Relaxed surfaces of CdZnNF3H2 (Pmn21)

Miller indices refer to the conventional cell with roughly a = 4.3 Å, b = 6.3 Å, c = 7.8 Å. A slab's termination, or an adsorbate's site, needn't be the most stable one. Unless it was free, the lattice is the bulk crystal's, which may come from another functional.

A (101) slab (6 Cd, 18 F, 12 H, 6 N and 6 Zn atoms), relaxed in r2SCAN with the first 16 atoms held:
48
Lattice="6.1462 0 0 0 8.9063 0 0 0 24.4649" pbc="T T F"
F 1.532 1.799 10.899
F 4.614 6.252 10.899
F 4.158 3.29 11.699
F 1.988 7.743 11.699
Zn 2.226 3.448 11.784
Zn 3.92 7.901 11.784
H 4.534 1.376 12.147
H 1.613 5.829 12.147
Cd 0.819 0.468 12.574
N 4.813 0.503 12.592
Cd 5.327 4.921 12.574
N 1.333 4.956 12.592
F 2 2.155 13.478
F 4.146 6.608 13.478
H 4.534 0.615 13.566
H 1.613 5.068 13.566
F 1.505 4 7.258
F 4.641 8.453 7.258
F 2.048 0.91 8.029
F 4.098 5.363 8.029
H 4.551 3.4 8.21
H 1.595 7.853 8.21
Zn 3.944 0.963 8.294
Zn 2.202 5.417 8.294
Cd 0.824 2.521 8.737
Cd 5.322 6.974 8.737
N 4.812 2.601 8.786
N 1.335 7.054 8.786
H 4.526 2.861 9.729
H 1.62 7.314 9.729
F 1.966 4.171 9.877
F 4.18 8.624 9.877
F 4.492 4.208 14.51
F 1.654 8.661 14.51
Zn 2.295 1.426 15.437
Zn 3.851 5.879 15.437
F 4.242 1.34 15.583
F 1.904 5.793 15.583
Cd 5.421 3.087 16.169
Cd 0.725 7.54 16.169
H 1.791 3.757 16.273
H 4.355 8.21 16.273
N 1.376 2.841 16.439
N 4.77 7.294 16.439
F 2.037 0.072 17.033
F 4.109 4.525 17.033
H 1.56 2.635 17.416
H 4.586 7.088 17.416

A (100) slab (6 Cd, 18 F, 12 H, 6 N and 6 Zn atoms), relaxed in r2SCAN:
48
Lattice="6.1462 0 0 0 7.849 0 0 0 26.5119" pbc="T T F"
H 1.605 7.739 6.453
N 1.575 7.776 7.466
H 2.118 0.753 7.724
F 1.92 4.435 8.043
F 4.389 6.256 8.05
Cd 5.712 0.148 8.143
F 4.101 1.542 8.092
Zn 2.482 6.246 8.264
H 4.646 4.372 9.112
Cd 0.937 3.918 9.944
F 2.047 2.024 10.047
N 4.913 3.889 9.968
Zn 3.983 2.177 10.062
F 1.895 6.073 10.143
F 5.139 0.509 10.217
H 4.632 4.52 10.717
H 1.618 0.656 11.554
F 1.599 4.338 12.089
F 4.179 6.047 12.091
F 4.056 1.828 12.199
Zn 2.254 6.222 12.266
Cd 5.38 0.002 12.376
N 1.38 0.084 12.364
H 1.687 0.622 13.171
H 4.459 4.546 13.341
Cd 0.766 3.927 14.136
N 4.766 4.009 14.148
Zn 3.892 2.297 14.246
F 2.09 5.753 14.313
F 4.548 0.413 14.423
F 1.967 2.123 14.421
H 4.528 4.581 14.958
H 1.514 0.596 15.795
F 1.007 4.434 16.295
F 4.251 2.148 16.369
F 4.099 5.949 16.465
Zn 2.163 6.102 16.45
N 1.233 7.813 16.544
Cd 5.209 7.843 16.568
H 1.5 0.448 17.4
Zn 3.664 2.322 18.248
Cd 0.434 4.072 18.369
F 2.045 5.467 18.42
F 4.226 0.511 18.469
F 1.757 2.332 18.462
H 4.028 4.677 18.788
N 4.571 3.852 19.046
H 4.541 3.815 20.059

A (102) slab (8 Cd, 24 F, 16 H, 8 N and 8 Zn atoms), relaxed in r2SCAN with the first 30 atoms held:
64
Lattice="6.1462 0 0 0 11.5094 0 0 0 26.7667" pbc="T T F"
H 4.534 9.382 10.966
H 1.613 3.266 11.303
N 1.333 2.296 11.443
Cd 5.327 2.269 11.415
F 2 10.868 11.379
F 1.988 5.222 11.495
Zn 3.92 5.345 11.627
F 1.532 8.284 11.693
H 1.613 2.088 12.401
H 4.534 7.481 12.738
F 4.146 3.574 12.814
Cd 0.819 6.485 12.85
N 4.813 6.511 12.878
F 4.158 9.437 12.931
F 4.614 0.99 13.129
Zn 2.226 9.56 13.062
H 4.534 6.304 13.836
H 1.613 0.187 14.173
F 2 7.79 14.249
N 1.333 10.727 14.314
Cd 5.327 10.7 14.285
F 1.988 2.144 14.366
Zn 3.92 2.266 14.498
F 1.532 5.206 14.564
H 1.613 10.519 15.271
H 4.534 4.403 15.609
F 4.146 0.496 15.685
Cd 0.819 3.406 15.72
N 4.813 3.433 15.749
F 4.158 6.359 15.801
F 4.177 4.245 7.286
F 4.701 7.321 7.501
Zn 2.558 4.154 8.194
H 1.716 6.501 8.228
Cd 5.46 5.495 8.457
F 1.974 2.47 8.604
N 1.446 5.621 8.665
F 2.054 8.348 8.653
F 1.62 11.338 8.809
Zn 3.942 8.338 8.898
H 1.619 5.774 9.657
Cd 0.812 9.659 9.853
H 4.484 10.584 9.887
N 4.807 9.625 10.016
Zn 2.168 1.119 10.099
F 4.221 6.654 10.053
F 4.118 1.02 10.191
F 4.553 4.101 10.205
Zn 2.225 6.385 15.916
F 4.593 9.575 16.248
H 4.464 3.239 16.684
F 2.181 4.551 16.979
F 1.138 1.614 17.15
Cd 5.309 7.67 17.086
Cd 5.782 0.212 17.305
F 1.245 10.106 17.341
N 1.141 7.045 17.422
Zn 3.134 10.096 17.627
H 1.643 7.751 17.95
H 1.172 6.2 17.988
F 3.612 8.35 18.329
H 3.454 0.902 18.406
N 4.001 0.055 18.534
H 4.136 11.438 19.529
